Relaxed crystal structures

Na5Hf2F13 (C2/m), relaxed in PBE:
{"group": "C2/m", "cell": {"a": 11.778, "b": 5.585, "c": 8.552, "beta": 97.42}, "sites": [["Na", "2a", 0, 0, 0], ["Na", "4i", 0.1636, 0, 0.4282], ["Na", "4i", 0.2774, 0, 0.8467], ["Hf", "4i", 0.4272, 0, 0.2576], ["F", "2d", 0, 0.5, 0.5], ["F", "8j", 0.0605, 0.2641, 0.2518], ["F", "8j", 0.1327, 0.2768, 0.9273], ["F", "8j", 0.1802, 0.2649, 0.6433]]}

Na2LiAlF6 (P21/c), relaxed in PBE:
{"group": "P2_1/n", "cell": {"a": 5.339, "b": 5.448, "c": 7.579, "beta": 90.08}, "sites": [["Al", "2a", 0, 0, 0], ["Li", "2d", 0, 0, 0.5], ["Na", "4e", 0.5094, 0.9565, 0.2496], ["F", "4e", 0.0784, 0.0225, 0.2348], ["F", "4e", 0.7242, 0.1933, 0.0386], ["F", "4e", 0.1892, 0.2746, 0.957]]}

NaLiBe2F6 (C2/c), relaxed in PBE:
{"group": "C2/c", "cell": {"a": 9.618, "b": 8.864, "c": 5.175, "beta": 107.06}, "sites": [["Li", "4e", 0, 0.9043, 0.25], ["Na", "4e", 0, 0.2951, 0.25], ["Be", "8f", 0.2869, 0.0902, 0.2329], ["F", "8f", 0.1202, 0.0857, 0.1423], ["F", "8f", 0.3589, 0.2435, 0.3097], ["F", "8f", 0.348, 0.0123, 1.0063]]}

NaBF4 (I41/a), relaxed in PBE:
{"group": "I4_1/a", "origin": 2, "cell": {"a": 4.809, "c": 12.307}, "sites": [["B", "4a", 0, 0.25, 0.125], ["Na", "4b", 0, 0.25, 0.625], ["F", "16f", 0.1063, 0.0304, 0.1895]]}

NaB2F7 (C2/c), relaxed in PBE:
{"group": "C2/c", "cell": {"a": 7.077, "b": 9.115, "c": 11.193, "beta": 119.99}, "sites": [["Na", "4a", 0, 0, 0], ["B", "8f", 0.23, 0.164, 0.3175], ["F", "4e", 0, 0.2433, 0.25], ["F", "8f", 0.3753, 0.2742, 0.3896], ["F", "8f", 0.2471, 0.1114, 0.2081], ["F", "8f", 0.2203, 0.0552, 0.4001]]}

NaB2F7 (P21/m), relaxed in PBE:
{"group": "P2_1/m", "cell": {"a": 8.706, "b": 5.64, "c": 6.977, "beta": 106.97}, "sites": [["Na", "2e", 0.7698, 0.25, 0.2002], ["B", "2e", 0.3307, 0.25, 0.1228], ["B", "2e", 0.1912, 0.25, 0.4473], ["F", "4f", 0.2521, 0.0454, 0.0407], ["F", "2e", 0.4915, 0.25, 0.1354], ["F", "2e", 0.3321, 0.25, 0.3486], ["F", "2e", 0.0505, 0.25, 0.2924], ["F", "4f", 0.2152, 0.0458, 0.5606]]}

NaBF4 (I41/amd), relaxed in PBE:
{"group": "I4_1/amd", "origin": 2, "cell": {"a": 7.045, "c": 6.031}, "sites": [["Na", "4a", 0, 0.75, 0.125], ["B", "4b", 0, 0.25, 0.375], ["F", "16h", 0, 0.0879, 0.236]]}

NaMgF3 (Pnma), relaxed in PBE:
{"group": "Pbnm", "cell": {"a": 5.431, "b": 5.575, "c": 7.776}, "sites": [["Na", "4c", 0.9885, 0.0467, 0.25], ["Mg", "4b", 0, 0.5, 0], ["F", "4c", 0.0913, 0.47, 0.25], ["F", "8d", 0.7027, 0.2949, 0.0478]]}

NaBF4 (I-42m), relaxed in PBE:
{"group": "I-42m", "cell": {"a": 4.916, "c": 6.291}, "sites": [["B", "2a", 0, 0, 0], ["Na", "2b", 0, 0, 0.5], ["F", "8i", 0.1658, 0.1658, 0.1302]]}

NaB2F7 (P21212), relaxed in PBE:
{"group": "P2_12_12", "cell": {"a": 6.713, "b": 8.739, "c": 5.389}, "sites": [["Na", "2a", 0, 0, 0.7516], ["B", "4c", 0.1691, 0.3977, 0.7398], ["F", "2b", 0, 0.5, 0.8558], ["F", "4c", 0.3103, 0.3938, 0.9254], ["F", "4c", 0.2321, 0.4718, 0.5282], ["F", "4c", 0.0815, 0.2582, 0.6945]]}

NaYF4 (P3), relaxed in PBE:
{"group": "P3", "cell": {"a": 6.047, "c": 7.134}, "sites": [["Y", "1b", "1/3", "2/3", 0], ["Na", "1b", "1/3", "2/3", 0.4983], ["Y", "1c", "2/3", "1/3", 0.2618], ["Y", "1c", "2/3", "1/3", 0.7508], ["Na", "1a", 0, 0, 0.107], ["Na", "1a", 0, 0, 0.6081], ["F", "3d", 0.3997, 0.3133, 0.0042], ["F", "3d", 0.4003, 0.2985, 0.5052], ["F", "3d", 0.6135, 0.6858, 0.233], ["F", "3d", 0.6168, 0.6882, 0.7717]]}
